Relaxed structures from a DFT study of these cases:
- an O vacancy with added 2 Cl near the interface of amorphous SiO2 on amorphous InGaZnO4 (model 2)
- an O vacancy near the interface of amorphous SiO2 on amorphous InGaZnO4 (model 2)

They can include metastable forms and reference structures, such as a clean host or a free molecule. Learned potentials proposed many of the starting structures, and made any amorphous part.

A periodic cell (Cl2Ga20In20O149Si35Zn20, charge +1, net moment 1 μB), relaxed in r2SCAN:
246
Lattice="11 0 0 0 11 0 0 0 26.7144" pbc="T T T"
O 4.755 3.19 0.037
In 0 9.045 0.024
In 8.445 5.864 0.11
O 3.514 9.071 0.093
O 7.022 1.517 0.212
Zn 9.039 1.201 0.252
Zn 10.764 3.545 0.598
O 7.235 4.031 0.596
O 6.677 6.94 0.714
Zn 5.907 0.202 0.926
O 6.81 9.52 0.871
O 9.758 10.566 0.972
Ga 2.551 10.522 1.076
Zn 2.686 7.585 1.217
O 9.724 7.819 1.246
O 4.241 0.066 1.739
Zn 2.374 2.544 1.745
O 3.974 6.257 1.684
O 9.595 2.461 1.82
O 1.461 9.179 1.799
O 1.066 4.091 1.994
O 1.64 0.841 2.149
O 9.12 5.369 2.107
In 8.497 9.271 2.227
Zn 10.73 6.623 2.339
Zn 10.596 0.735 2.431
In 7.934 3.497 2.592
In 5.743 6.676 2.578
O 1.505 6.859 2.938
O 3.498 3.314 3.05
In 2.837 5.258 3.143
O 6.648 2.05 3.338
O 7.498 7.68 3.411
Ga 4.607 10.278 3.397
O 8.964 10.862 3.512
Ga 1.685 8.616 3.621
In 0.056 3.611 3.74
O 6.798 5.12 3.666
O 3.597 8.762 3.667
O 6.405 10.23 3.72
Ga 8.531 6.043 3.844
Zn 4.874 2.409 3.988
Zn 1.954 0.851 4.232
O 0.189 1.659 4.243
O 3.908 0.631 4.442
Ga 7.408 0.718 4.392
O 9.189 4.151 4.43
O 4.478 6.267 4.423
O 10.093 6.836 4.414
O 0.96 10.035 4.594
O 1.57 4.676 5.016
Zn 10.092 0.125 5.122
Zn 6.951 8.724 5.058
Ga 5.801 5.221 5.352
Ga 3.771 7.725 5.438
O 1.868 7.815 5.523
O 8.669 1.45 5.621
O 4.68 3.649 5.592
O 5.079 9.029 5.929
Ga 2.829 3.64 5.987
In 0.308 6.358 6.042
O 8.369 9.631 6.029
O 6.772 6.844 6.121
O 6.205 1.006 6.167
O 2.373 1.846 6.156
In 4.369 0.042 6.426
In 9.066 3.363 6.443
Ga 1.121 9.524 6.433
O 7.07 4.36 6.493
O 0.007 0.021 6.879
O 4.138 6.667 7.043
Zn 6.118 2.76 7.129
O 9.578 5.425 7.147
Zn 7.895 0.486 7.219
O 2.74 9.898 7.22
Ga 0.87 1.59 7.263
Ga 7.797 5.942 7.404
O 10.897 8.377 7.43
O 10.921 3.16 7.452
Zn 5.657 7.842 7.46
Ga 9.093 8.919 7.519
O 2.929 4.069 7.769
O 1.281 6.21 7.974
O 7.961 2.359 8.092
Ga 3.079 5.861 8.257
O 4.517 0.626 8.508
O 8.193 7.592 8.474
Zn 3.408 2.393 8.623
Zn 0.1 4.758 8.738
O 8.421 10.261 8.684
O 1.759 1.368 8.872
O 5.452 3.121 8.959
O 5.404 8.754 9.062
In 3.53 9.755 9.131
O 7.135 5.447 9.153
Ga 0.649 7.753 9.171
O 2.592 7.815 9.608
O 10.066 1.54 9.839
Ga 8.534 2.567 9.802
O 10.474 6.466 9.812
Zn 9.916 10.616 9.925
Ga 5.67 4.65 9.968
O 3.944 5.53 9.976
Ga 8.704 6.075 10.07
In 7.2 8.926 10.054
O 0.456 9.443 10.115
Ga 0.767 2.145 10.184
In 5.293 1.21 10.394
O 1.117 3.958 10.384
O 3.879 2.805 10.562
O 9.112 4.205 10.56
O 7.22 1.985 10.994
O 3.529 10.727 11.006
Ga 3.495 7.201 11.146
Ga 2.776 4.285 11.19
O 8.743 9.752 11.331
O 6.121 10.434 11.288
O 7.929 7.183 11.371
O 1.289 1.363 11.727
In 1.524 10.306 11.737
O 6.026 4.676 11.792
O 5.155 7.733 11.83
O 2.66 5.948 12.236
Zn 9.912 3.999 12.266
O 2.683 8.615 12.387
In 7.599 0.238 12.487
Zn 6.991 3.237 12.646
In 4.554 9.639 12.556
Cl 9.664 1.321 12.76
O 3 3.484 12.847
Cl 10.612 6.248 12.841
In 6.485 6.419 12.795
In 9.204 8.367 12.803
Zn 1.498 7.412 13.32
O 6.151 1.654 13.36
O 0.18 9.107 13.384
In 1.53 2.202 13.625
O 8.378 4.118 13.732
O 10.797 3.409 13.934
O 1.701 0.123 13.969
O 8.027 7.075 14.121
O 8.268 9.951 14.077
In 3.191 5.065 14.191
O 5.273 10.437 14.266
O 5.069 6.182 14.448
Si 5.397 0.99 14.649
Si 0.717 10.053 14.647
O 3.921 1.622 14.934
Si 9.458 3.62 14.883
O 2.05 6.639 15.076
O 2.15 3.492 15.284
O 10.475 10.735 15.395
Si 8.997 10.095 15.53
O 8.747 2.394 15.701
Si 7.995 7.433 15.723
O 3.956 8.271 15.699
O 1.471 9.111 15.706
Si 5.126 7.171 15.781
O 6.493 7.983 15.941
O 6.252 1.404 15.962
Si 3.312 2.658 16.023
O 10.01 4.66 16.012
O 9.127 8.55 16.018
Si 2.427 7.883 16.082
O 4.469 3.769 16.288
Si 7.734 1.492 16.606
O 8.25 10.967 16.637
O 8.227 6.257 16.787
O 4.88 6.218 17.052
O 2.682 1.879 17.249
Si 9.463 5.369 17.362
Si 4.949 4.688 17.537
O 2.345 7.603 17.649
O 6.428 4.298 17.948
O 7.643 2.015 18.127
O 10.51 6.273 18.203
O 0.535 0.759 18.34
O 8.951 4.267 18.416
Si 1.842 1.723 18.607
O 3.909 4.457 18.733
Si 7.58 3.503 18.755
O 1.333 3.14 19.195
Si 2.557 7.842 19.238
O 9.835 9.714 19.308
Si 10.784 0.019 19.583
O 2.889 0.997 19.605
O 3.051 9.334 19.604
Si 10.846 6.53 19.79
O 3.663 6.838 19.818
O 1.146 7.474 19.913
Si 3.855 5.279 20.142
O 7.303 3.535 20.328
O 9.866 1.107 20.377
Si 2.585 10.643 20.444
O 0.11 5.088 20.504
O 9.682 7.391 20.533
Si 1.232 3.917 20.621
O 0.985 10.554 20.578
Si 9.269 8.953 20.672
O 5.274 5.176 20.851
O 2.644 4.634 20.977
O 7.677 9.033 21.012
Si 6.455 4.293 21.486
O 0.977 2.782 21.747
Si 9.368 0.573 21.836
O 7.748 0.528 21.931
O 9.828 9.968 21.87
O 3.243 10.816 21.886
Si 7.196 10.01 22.247
O 5.755 3.121 22.336
O 7.348 5.314 22.322
O 5.602 9.902 22.306
O 10.029 1.506 22.97
Si 4.358 10.634 23.023
Si 0.465 2.243 23.179
O 8.74 7.385 23.344
O 9.657 5.007 23.399
Si 8.264 5.836 23.544
O 4.899 1.017 23.664
Si 5.273 2.579 23.749
O 7.808 9.722 23.728
O 1.385 1.206 24.041
O 0.499 3.48 24.202
O 3.718 9.769 24.215
O 3.915 3.334 24.265
O 0.981 5.996 24.286
Si 8.845 8.642 24.364
Si 10.808 4.895 24.496
O 6.45 2.884 24.829
O 10.296 9.127 24.802
O 3.286 7.245 24.861
O 7.596 5.608 24.965
Si 3.983 8.637 25.327
Si 2.066 6.344 25.431
O 5.589 8.426 25.406
Si 1.195 1.264 25.664
Si 3.447 3.507 25.795
O 8.153 8.169 25.783
O 2.705 4.922 26.006
O 10.26 4.924 26.044
O 10.785 1.856 26.195
O 2.382 2.322 26.302
O 1.499 10.795 26.26
Si 6.375 2.973 26.448
Si 6.723 8.285 26.521
O 1.306 7.163 26.6

A periodic cell (Cl2Ga20In20O149Si35Zn20, charge +1, net moment 1 μB), relaxed in r2SCAN:
246
Lattice="11 0 0 0 11 0 0 0 26.7144" pbc="T T T"
O 4.772 3.179 0.012
In 0.005 9.044 0.03
In 8.442 5.845 0.097
O 3.521 9.07 0.111
Zn 9.046 1.189 0.248
O 7.029 1.502 0.201
Zn 10.759 3.538 0.585
O 7.249 4.016 0.587
O 6.696 6.934 0.724
Zn 5.918 0.194 0.94
O 6.83 9.514 0.879
O 9.764 10.561 0.978
Ga 2.56 10.524 1.084
Zn 2.684 7.591 1.233
O 9.738 7.819 1.259
Zn 2.364 2.555 1.708
O 3.984 6.267 1.684
O 4.254 0.058 1.756
O 9.596 2.454 1.814
O 1.461 9.188 1.811
O 1.064 4.108 1.966
O 1.649 0.85 2.146
O 9.124 5.367 2.104
In 8.508 9.254 2.247
Zn 10.741 6.613 2.343
Zn 10.603 0.732 2.431
In 7.934 3.488 2.591
In 5.753 6.68 2.586
O 3.5 3.317 3
O 1.513 6.869 2.954
In 2.851 5.264 3.142
O 6.653 2.027 3.33
O 7.502 7.669 3.448
Ga 4.612 10.274 3.419
O 8.986 10.834 3.528
Ga 1.675 8.63 3.639
In 0.063 3.626 3.712
O 6.796 5.114 3.659
O 3.585 8.772 3.688
O 6.413 10.201 3.731
Ga 8.537 6.03 3.848
Zn 4.867 2.406 3.945
Zn 1.967 0.858 4.231
O 0.202 1.676 4.232
Ga 7.419 0.69 4.38
O 9.197 4.139 4.416
O 4.481 6.288 4.422
O 10.102 6.813 4.431
O 3.921 0.635 4.456
O 0.962 10.054 4.621
O 1.564 4.681 4.995
Zn 10.133 0.148 5.13
Zn 6.932 8.704 5.105
Ga 5.785 5.215 5.349
Ga 3.759 7.727 5.45
O 4.639 3.669 5.521
O 8.675 1.419 5.602
O 1.856 7.844 5.553
Ga 2.813 3.627 5.953
O 5.056 9.03 5.966
In 0.312 6.379 6.076
O 8.357 9.589 6.084
O 6.218 0.955 6.157
O 2.387 1.828 6.157
O 6.726 6.813 6.194
In 9.099 3.337 6.413
O 7.105 4.322 6.409
In 4.358 0.069 6.467
Ga 1.126 9.55 6.471
O 0.032 0.061 6.912
Zn 6.18 2.696 7.046
O 4.077 6.651 7.048
Zn 7.925 0.444 7.223
O 9.565 5.424 7.181
Ga 0.912 1.619 7.305
O 2.735 9.967 7.281
Ga 7.74 5.854 7.448
O 10.921 3.165 7.474
Zn 5.587 7.809 7.505
O 10.898 8.397 7.469
Ga 9.078 8.868 7.572
O 2.695 4.037 7.745
O 7.983 2.341 8.02
O 1.271 6.241 8.032
Ga 3.067 5.78 8.261
O 5.198 3.627 8.366
O 8.187 7.533 8.542
O 4.55 0.743 8.61
Zn 3.504 2.504 8.617
Zn 0 4.806 8.72
O 8.393 10.217 8.721
O 1.825 1.477 8.931
O 5.382 8.79 9.074
O 7.151 5.334 9.194
Ga 0.666 7.802 9.227
In 3.55 9.851 9.191
Ga 8.512 2.68 9.729
O 2.555 8.002 9.724
O 10.004 1.571 9.806
O 10.511 6.522 9.918
Ga 5.788 4.253 10.045
O 3.785 5.584 9.995
Ga 8.697 6.13 10.03
Zn 9.822 10.662 9.993
In 7.166 8.929 10.09
Ga 0.717 2.111 10.217
O 0.345 9.476 10.172
O 9.263 4.27 10.423
O 4.064 3.027 10.473
O 6.844 2.599 10.588
O 1.071 3.925 10.605
In 5.126 1.252 10.691
Ga 3.529 7.162 11.119
O 3.468 10.804 11.12
Ga 2.86 4.301 11.229
O 6.078 10.464 11.283
O 7.963 7.202 11.39
O 8.666 9.801 11.418
O 0.979 1.274 11.806
O 5.171 7.759 11.845
In 1.458 10.254 11.776
Zn 10.517 4.246 11.885
O 5.925 4.744 11.86
O 2.703 5.959 12.321
O 2.675 8.633 12.466
Cl 9.035 1.696 12.553
Zn 7.069 3.326 12.629
In 4.509 9.604 12.6
In 7.41 0.026 12.732
In 6.543 6.415 12.825
In 9.261 8.379 12.787
O 2.975 3.448 12.88
O 5.859 1.784 13.026
Cl 10.633 6.294 13.036
Zn 1.589 7.369 13.383
O 0.184 9.197 13.389
In 1.44 2.217 13.62
O 10.703 3.463 13.709
O 8.198 4.328 13.867
O 1.748 0.167 14.04
O 8.036 7.221 14.145
O 8.416 9.951 14.149
O 5.516 10.56 14.129
In 3.259 5.021 14.229
Si 5.4 1.155 14.472
O 5.105 6.22 14.465
Si 0.753 10.086 14.678
Si 9.438 3.773 14.754
O 3.941 1.588 14.994
O 2.127 6.6 15.147
O 2.079 3.426 15.293
O 10.541 10.778 15.474
O 6.451 1.65 15.587
O 8.948 2.467 15.639
Si 9.066 10.14 15.624
O 3.975 8.341 15.657
O 1.468 9.07 15.69
Si 5.133 7.219 15.778
Si 8.008 7.508 15.757
O 10.087 4.758 15.905
Si 3.27 2.641 16.033
O 6.495 8.024 16.002
Si 2.469 7.891 16.098
O 9.124 8.615 16.159
O 4.388 3.821 16.259
Si 7.823 1.637 16.453
O 8.239 0.086 16.6
O 8.257 6.284 16.756
O 4.794 6.275 17.038
O 2.72 1.866 17.294
Si 9.514 5.399 17.282
Si 4.899 4.745 17.511
O 2.403 7.672 17.672
O 6.399 4.417 17.897
O 7.562 2.128 17.964
O 10.548 6.28 18.169
O 8.961 4.287 18.308
O 0.552 0.753 18.358
Si 1.851 1.723 18.636
Si 7.559 3.587 18.658
O 3.892 4.48 18.727
O 1.331 3.145 19.194
Si 2.577 7.864 19.268
O 9.842 9.719 19.305
Si 10.79 0.019 19.598
O 2.888 1.012 19.653
O 3.068 9.348 19.663
Si 10.854 6.537 19.762
O 3.67 6.847 19.847
O 1.151 7.483 19.905
O 7.301 3.579 20.239
Si 3.85 5.282 20.151
O 9.86 1.105 20.38
O 0.105 5.097 20.484
O 9.681 7.39 20.501
Si 2.585 10.658 20.488
Si 1.222 3.924 20.619
O 0.983 10.561 20.605
Si 9.267 8.95 20.662
O 5.265 5.16 20.862
O 2.635 4.637 20.98
O 7.675 9.026 21.006
Si 6.479 4.291 21.448
O 0.96 2.79 21.743
Si 9.363 0.568 21.838
O 7.743 0.519 21.934
O 9.822 9.962 21.866
O 3.238 10.835 21.93
Si 7.195 9.998 22.247
O 5.822 3.1 22.311
O 7.379 5.309 22.284
O 5.6 9.89 22.308
O 10.024 1.502 22.972
Si 4.375 10.639 23.042
Si 0.46 2.242 23.176
O 8.756 7.38 23.335
O 9.673 5.004 23.387
Si 8.277 5.83 23.523
O 4.941 1.019 23.663
Si 5.318 2.582 23.728
O 7.808 9.708 23.727
O 1.382 1.199 24.029
O 3.955 3.339 24.237
O 0.506 3.477 24.202
O 3.742 9.788 24.247
O 0.991 5.996 24.289
Si 8.853 8.633 24.362
Si 10.818 4.895 24.491
O 6.487 2.886 24.816
O 10.3 9.125 24.806
O 7.601 5.6 24.942
O 3.289 7.258 24.864
Si 3.993 8.641 25.345
Si 2.079 6.344 25.434
O 5.597 8.419 25.423
Si 1.206 1.258 25.654
Si 3.47 3.503 25.766
O 8.163 8.152 25.781
O 2.732 4.919 25.985
O 10.26 4.922 26.035
O 10.796 1.848 26.191
O 2.399 2.321 26.273
O 1.513 10.794 26.26
Si 6.393 2.959 26.433
Si 6.739 8.279 26.53
O 1.316 7.154 26.608

A periodic cell (Cl2Ga20In20O149Si35Zn20), relaxed in r2SCAN:
246
Lattice="11 0 0 0 11 0 0 0 26.7144" pbc="T T T"
In 10.973 9.117 0.007
O 3.447 9.167 0.019
In 8.382 5.912 0.069
O 6.994 1.548 0.196
Zn 9.015 1.26 0.25
O 7.217 4.066 0.537
Zn 10.719 3.613 0.595
O 6.613 7.002 0.666
O 6.791 9.584 0.847
Zn 5.897 0.268 1.011
O 9.739 10.629 0.963
Ga 2.52 10.596 1.081
Zn 2.637 7.665 1.189
O 9.695 7.889 1.198
O 3.919 6.356 1.653
O 4.202 0.119 1.758
O 9.552 2.514 1.8
Zn 2.35 2.612 1.752
O 1.444 9.235 1.792
O 1.021 4.145 1.982
O 9.063 5.44 2.046
O 1.602 0.916 2.143
In 8.482 9.336 2.217
Zn 10.695 6.683 2.287
Zn 10.556 0.794 2.452
In 7.883 3.554 2.559
In 5.682 6.777 2.555
O 3.583 3.439 2.885
O 1.457 6.921 2.958
In 2.83 5.332 3.154
O 6.6 2.106 3.314
O 7.438 7.773 3.363
Ga 4.545 10.399 3.456
O 8.94 10.932 3.51
O 6.732 5.181 3.595
Ga 1.649 8.701 3.632
In 0.014 3.672 3.734
O 3.558 8.874 3.688
O 6.352 10.335 3.705
Ga 8.448 6.111 3.791
Zn 4.826 2.513 3.999
O 0.152 1.728 4.247
Zn 1.896 0.922 4.276
O 10.011 6.952 4.284
Ga 7.369 0.79 4.39
O 9.121 4.206 4.359
O 4.427 6.379 4.396
O 3.83 0.756 4.476
O 0.879 10.13 4.598
O 1.555 4.697 4.978
Zn 6.884 8.814 5.039
Zn 10.056 0.236 5.182
Ga 5.747 5.277 5.304
O 4.58 3.772 5.535
O 1.83 7.948 5.49
Ga 3.764 7.857 5.458
O 8.594 1.502 5.633
In 0.29 6.435 5.81
O 6.747 6.851 5.958
O 5.074 9.166 5.977
O 8.257 9.817 6.018
Ga 2.798 3.748 6.118
O 6.111 1.187 6.201
O 2.382 1.941 6.318
In 8.949 3.397 6.405
Ga 1.075 9.62 6.45
In 4.268 0.248 6.529
O 6.986 4.381 6.485
O 9.514 5.473 6.882
O 0.015 0.145 6.953
O 4.084 6.871 7.044
O 2.672 10.037 7.242
Zn 7.745 0.576 7.274
Zn 6.034 2.866 7.29
Ga 7.793 6.025 7.308
Ga 0.902 1.671 7.447
O 10.829 3.159 7.372
Zn 5.748 7.898 7.44
O 10.763 8.524 7.395
Ga 8.967 9.04 7.486
O 1.142 6.256 7.681
O 2.971 4.347 7.822
O 7.972 2.384 8.21
O 7.902 7.736 8.223
Ga 2.957 6.195 8.317
Zn 10.944 4.813 8.356
O 4.766 0.275 8.584
O 8.367 10.315 8.76
O 7.242 5.362 9.038
Ga 0.445 7.641 8.979
O 1.733 1.636 9.128
O 5.258 3.129 9.077
In 3.623 9.521 9.055
O 5.371 8.413 9.228
Zn 3.127 3.103 9.269
O 2.291 7.831 9.334
O 10.21 6.362 9.459
O 4.171 5.806 9.84
Ga 8.507 2.54 9.944
Ga 5.706 4.739 9.877
Ga 8.646 5.837 10.143
In 7.1 8.987 10.102
Zn 9.805 10.601 10.085
O 10.031 1.511 10.226
In 5.242 1.257 10.323
Cl 1.371 4.732 10.25
O 10.892 8.914 10.453
Ga 0.846 1.639 10.697
O 9.111 4.125 10.735
O 3.34 10.282 10.974
O 3.634 2.386 11.077
O 7.181 1.985 11.17
O 8.149 7.19 11.303
O 5.964 10.5 11.348
Ga 3.903 6.631 11.445
O 8.549 9.864 11.46
In 1.568 9.491 11.597
O 6.146 4.878 11.664
O 0.631 0.321 11.991
Zn 10.502 3.961 12.015
O 1.144 2.862 12.135
O 5.335 7.62 12.145
O 2.707 7.828 12.221
In 9.63 8.367 12.358
In 7.519 0.312 12.548
Ga 3.058 3.293 12.539
O 3.033 5.271 12.625
In 4.476 9.528 12.643
Zn 6.463 3.317 12.822
In 6.961 6.415 12.904
Cl 10.637 5.998 13.12
Zn 1.743 6.678 13.407
O 0.413 8.772 13.477
O 4.611 3.397 13.6
In 0.533 1.582 13.713
O 2.611 10.178 13.741
O 6.504 1.604 13.815
O 9.966 2.991 13.8
O 7.919 4.635 13.819
O 9.151 0.089 13.861
O 8.274 7.817 13.989
O 5.674 10.236 14.208
O 2.288 2.622 14.455
In 4.114 5.164 14.45
Si 1.341 9.639 14.524
O 5.702 6.451 14.65
Si 8.942 3.817 14.784
Si 5.778 0.668 14.942
O 0.379 10.896 15.084
O 2.553 6.412 15.226
Si 9.7 10.747 15.308
O 4.372 1.253 15.517
Si 8.356 8.041 15.6
Si 3.28 2.397 15.732
O 7.972 2.894 15.698
O 9.892 4.564 15.92
O 1.651 8.788 15.854
O 9.336 9.292 15.869
Si 5.58 7.289 16.043
O 4.266 8.227 16.031
O 4.02 3.864 16.223
Si 2.749 7.679 16.248
O 6.866 8.215 16.241
O 6.769 0.628 16.253
O 9.391 0.832 16.444
O 8.943 6.825 16.439
Si 7.988 1.606 16.663
O 2.329 2.037 16.977
O 5.302 6.058 17.097
Si 9.467 5.51 17.179
Si 4.762 4.589 17.529
O 2.584 7.345 17.798
O 5.956 3.666 18.028
O 8.319 4.785 18.054
O 7.972 2.115 18.196
O 10.597 5.997 18.232
O 0.471 0.718 18.267
Si 1.752 1.724 18.437
Si 7.45 3.571 18.666
O 3.647 4.725 18.659
O 1.285 3.09 19.174
O 2.89 0.959 19.317
O 9.84 9.67 19.28
Si 2.574 7.797 19.351
Si 10.773 10.993 19.54
O 3.055 9.318 19.568
Si 10.852 6.444 19.784
O 1.084 7.485 19.865
Si 3.798 5.279 20.186
O 3.58 6.869 20.188
O 9.868 1.072 20.347
O 7.434 3.674 20.269
Si 2.61 10.695 20.308
O 9.652 7.322 20.459
O 1.017 10.588 20.511
Si 1.243 3.829 20.621
O 0.168 5.053 20.576
Si 9.269 8.897 20.635
O 5.293 5.082 20.675
O 2.684 4.471 21.014
O 7.675 8.984 20.97
Si 6.501 4.336 21.421
O 0.955 2.678 21.712
O 3.302 10.956 21.727
O 7.737 0.493 21.835
Si 9.359 0.53 21.793
O 9.832 9.924 21.825
O 5.579 9.89 22.218
Si 7.174 9.987 22.179
O 5.832 3.157 22.287
O 7.289 5.43 22.271
O 9.987 1.463 22.946
Si 4.354 10.679 22.916
Si 0.416 2.216 23.158
O 8.755 7.43 23.319
O 9.6 5.035 23.356
Si 8.228 5.896 23.505
O 4.937 1.042 23.561
Si 5.302 2.605 23.689
O 7.774 9.744 23.669
O 1.344 1.214 24.038
O 0.44 3.502 24.116
O 3.676 9.819 24.094
O 3.932 3.346 24.199
O 0.941 6.018 24.253
Si 8.818 8.691 24.341
Si 10.761 4.917 24.45
O 6.465 2.892 24.785
O 3.232 7.324 24.806
O 10.257 9.201 24.785
O 7.54 5.67 24.915
Si 3.93 8.724 25.262
Si 2.037 6.39 25.387
O 5.539 8.525 25.372
Si 1.161 1.321 25.66
Si 3.441 3.541 25.729
O 8.099 8.221 25.741
O 2.714 4.968 25.916
O 10.206 4.95 25.992
O 10.752 1.929 26.168
O 2.361 2.378 26.248
O 1.45 10.857 26.269
Si 6.362 2.995 26.405
Si 6.673 8.358 26.492
O 1.276 7.198 26.564
O 4.744 3.224 26.68

A periodic cell (Cl2Ga20In20O149Si35Zn20, charge +2), relaxed in HSE06:
246
Lattice="11 0 0 0 11 0 0 0 26.7144" pbc="T T T"
O 4.692 3.183 0.029
O 3.471 9.088 0.011
In 8.36 5.785 0.073
Zn 8.988 1.171 0.2
O 6.943 1.479 0.171
Zn 10.71 3.529 0.614
O 7.177 3.978 0.585
O 6.646 6.907 0.705
Zn 5.842 0.123 0.823
O 6.774 9.464 0.871
O 9.731 10.547 0.931
Ga 2.53 10.514 1.06
Zn 2.702 7.585 1.169
O 9.759 7.826 1.254
O 4.227 0.002 1.744
Zn 2.345 2.557 1.749
O 3.974 6.283 1.737
O 9.525 2.403 1.777
O 1.498 9.153 1.804
O 1.006 4.073 2.032
O 1.633 0.835 2.144
O 9.072 5.356 2.057
In 8.504 9.229 2.173
Zn 10.753 6.583 2.291
Zn 10.575 0.73 2.385
In 7.922 3.473 2.564
In 5.754 6.668 2.591
O 1.51 6.831 2.976
O 3.471 3.317 3.069
In 2.86 5.264 3.182
O 6.646 2.057 3.376
O 7.491 7.667 3.412
Ga 4.602 10.268 3.412
O 8.982 10.787 3.479
Ga 1.723 8.592 3.611
O 6.801 5.11 3.674
O 3.617 8.749 3.728
In 0.104 3.581 3.814
Ga 8.535 6.028 3.785
O 6.389 10.21 3.777
Zn 4.854 2.402 4.018
Zn 1.955 0.81 4.207
O 0.188 1.616 4.243
Ga 7.449 0.671 4.293
O 9.19 4.089 4.365
O 10.102 6.77 4.375
O 3.907 0.613 4.466
O 4.493 6.253 4.47
O 0.993 9.987 4.618
Zn 10.117 0.063 5.109
O 1.585 4.652 5.081
Zn 6.955 8.703 5.086
Ga 5.811 5.179 5.351
Ga 3.797 7.701 5.487
O 8.634 1.336 5.581
O 4.665 3.653 5.624
O 1.897 7.779 5.566
In 0.346 6.363 5.987
O 5.087 9.001 6.001
Ga 2.842 3.615 6.078
O 8.398 9.566 6.067
O 2.412 1.811 6.216
O 6.764 6.808 6.17
O 6.171 1.01 6.296
In 8.982 3.256 6.315
Ga 1.184 9.489 6.448
In 4.361 0.046 6.462
O 7.087 4.311 6.491
O 0.035 10.957 6.903
O 9.607 5.411 7.013
O 4.075 6.658 7.142
Zn 7.867 0.434 7.209
Zn 6.125 2.743 7.233
O 10.863 3.034 7.226
Ga 0.897 1.529 7.27
O 2.772 9.873 7.284
Ga 7.847 5.895 7.353
O 10.984 8.322 7.44
Zn 5.65 7.774 7.508
Ga 9.209 8.921 7.526
O 2.893 4.038 7.867
O 8.092 2.327 8.105
O 1.158 6.081 8.102
Zn 10.877 4.585 8.36
Ga 3.021 5.833 8.365
O 8.42 7.552 8.513
O 4.48 0.587 8.579
O 8.541 10.257 8.694
Zn 3.394 2.37 8.791
O 1.65 1.482 8.948
O 5.422 3.097 9.032
O 7.21 5.525 9.095
O 5.575 8.764 9.085
In 3.661 9.644 9.139
Ga 0.761 7.75 9.18
O 2.698 7.634 9.617
Ga 8.656 2.718 9.782
Zn 10.077 10.705 9.845
Ga 5.822 4.664 9.887
O 9.542 4.434 9.965
Ga 8.794 6.306 9.957
O 0.613 9.501 9.972
O 4.027 5.387 10.056
In 7.321 9.07 10.114
In 5.441 1.27 10.313
O 10.084 1.632 10.257
O 10.619 6.803 10.292
Ga 0.87 2.097 10.452
O 1.422 3.825 10.871
O 7.336 2.083 10.982
O 3.68 2.318 10.95
O 3.584 10.478 11.034
Zn 0.087 5.127 11.193
Ga 3.604 7.038 11.235
O 6.255 10.549 11.338
Ga 3.262 4.126 11.365
O 8.093 7.343 11.392
O 8.919 9.986 11.35
O 6.283 4.783 11.641
In 1.635 10.036 11.697
O 5.29 7.617 11.834
O 1.247 1.089 11.911
O 2.758 5.735 12.341
In 7.828 0.546 12.38
O 2.762 8.343 12.391
In 4.688 9.493 12.516
Cl 9.766 2.468 12.797
In 9.339 8.574 12.79
In 6.779 6.388 12.874
Zn 6.278 3.387 12.952
O 4.183 3.595 13.026
In 2.762 1.797 13.103
Cl 10.622 5.963 13.269
O 0.341 9.062 13.339
Zn 1.55 7.217 13.403
O 6.389 1.591 13.652
O 2.268 10.768 13.836
O 7.698 4.589 13.922
O 8.628 10.448 13.967
O 8.18 7.504 14.165
O 5.283 10.319 14.232
In 3.496 5.097 14.284
O 9.849 2.945 14.356
O 5.27 6.374 14.462
Si 1.061 9.998 14.559
O 2.179 3.185 14.664
Si 5.534 0.773 14.8
O 4.081 1.557 15.019
Si 8.656 3.919 15.025
O 2.225 6.527 15.161
O 10.92 10.93 15.18
Si 9.364 10.555 15.41
O 1.512 8.964 15.701
Si 3.143 2.643 15.838
Si 5.294 7.284 15.835
Si 8.103 7.895 15.766
O 7.706 2.96 15.9
O 4.025 8.266 15.857
O 9.619 4.763 16.019
O 6.55 8.264 15.979
O 9.181 9.063 16.025
O 4.088 3.966 16.196
Si 2.516 7.798 16.162
O 6.235 0.85 16.253
O 8.823 0.635 16.437
Si 7.585 1.592 16.751
O 8.349 6.748 16.85
O 5.185 6.196 17.03
O 2.421 2.047 17.099
Si 9.273 5.551 17.403
Si 4.762 4.728 17.516
O 2.378 7.505 17.717
O 5.991 3.887 18.041
O 0.429 0.807 18.306
O 7.635 1.982 18.307
O 10.486 6.174 18.257
O 8.487 4.55 18.37
Si 1.722 1.783 18.53
O 3.634 4.773 18.636
Si 7.361 3.497 18.811
O 1.254 3.168 19.205
Si 2.506 7.878 19.291
O 9.808 9.738 19.297
O 2.844 1.034 19.427
O 2.969 9.398 19.525
Si 10.725 0.063 19.571
Si 10.805 6.525 19.826
O 1.075 7.509 19.91
O 3.594 6.962 20.029
Si 3.76 5.373 20.151
O 9.804 1.129 20.377
O 7.251 3.549 20.396
Si 2.554 10.727 20.351
O 9.631 7.405 20.518
O 0.961 10.659 20.547
Si 1.194 3.924 20.644
O 0.082 5.106 20.571
O 5.223 5.154 20.721
Si 9.24 8.972 20.653
O 2.611 4.632 20.989
O 7.651 9.054 20.984
Si 6.361 4.329 21.493
Si 9.332 0.579 21.834
O 0.956 2.777 21.754
O 9.803 9.979 21.849
O 3.256 10.899 21.774
O 7.718 0.532 21.945
Si 7.169 10.011 22.228
O 5.63 3.182 22.34
O 7.226 5.37 22.327
O 5.577 9.911 22.256
Si 4.325 10.646 22.945
O 10.004 1.497 22.97
Si 0.43 2.24 23.178
O 8.701 7.369 23.344
O 9.559 4.982 23.413
Si 8.182 5.839 23.537
O 4.852 1.013 23.627
Si 5.192 2.578 23.736
O 7.767 9.701 23.709
O 1.355 1.217 24.048
O 3.69 9.741 24.113
O 0.437 3.482 24.19
O 3.832 3.306 24.265
O 0.898 5.991 24.29
Si 8.803 8.628 24.354
Si 10.73 4.883 24.49
O 6.371 2.875 24.814
O 3.225 7.242 24.808
O 10.25 9.113 24.793
O 7.5 5.613 24.95
Si 3.941 8.632 25.253
Si 2.015 6.343 25.399
O 5.543 8.4 25.392
Si 1.151 1.271 25.665
Si 3.387 3.509 25.79
O 8.114 8.153 25.775
O 2.67 4.935 25.988
O 10.193 4.902 26.041
O 10.74 1.855 26.182
O 2.321 2.339 26.318
O 1.457 10.806 26.266
Si 6.304 2.938 26.43
Si 6.681 8.243 26.5
O 1.291 7.164 26.588
In 10.979 9.037 26.707
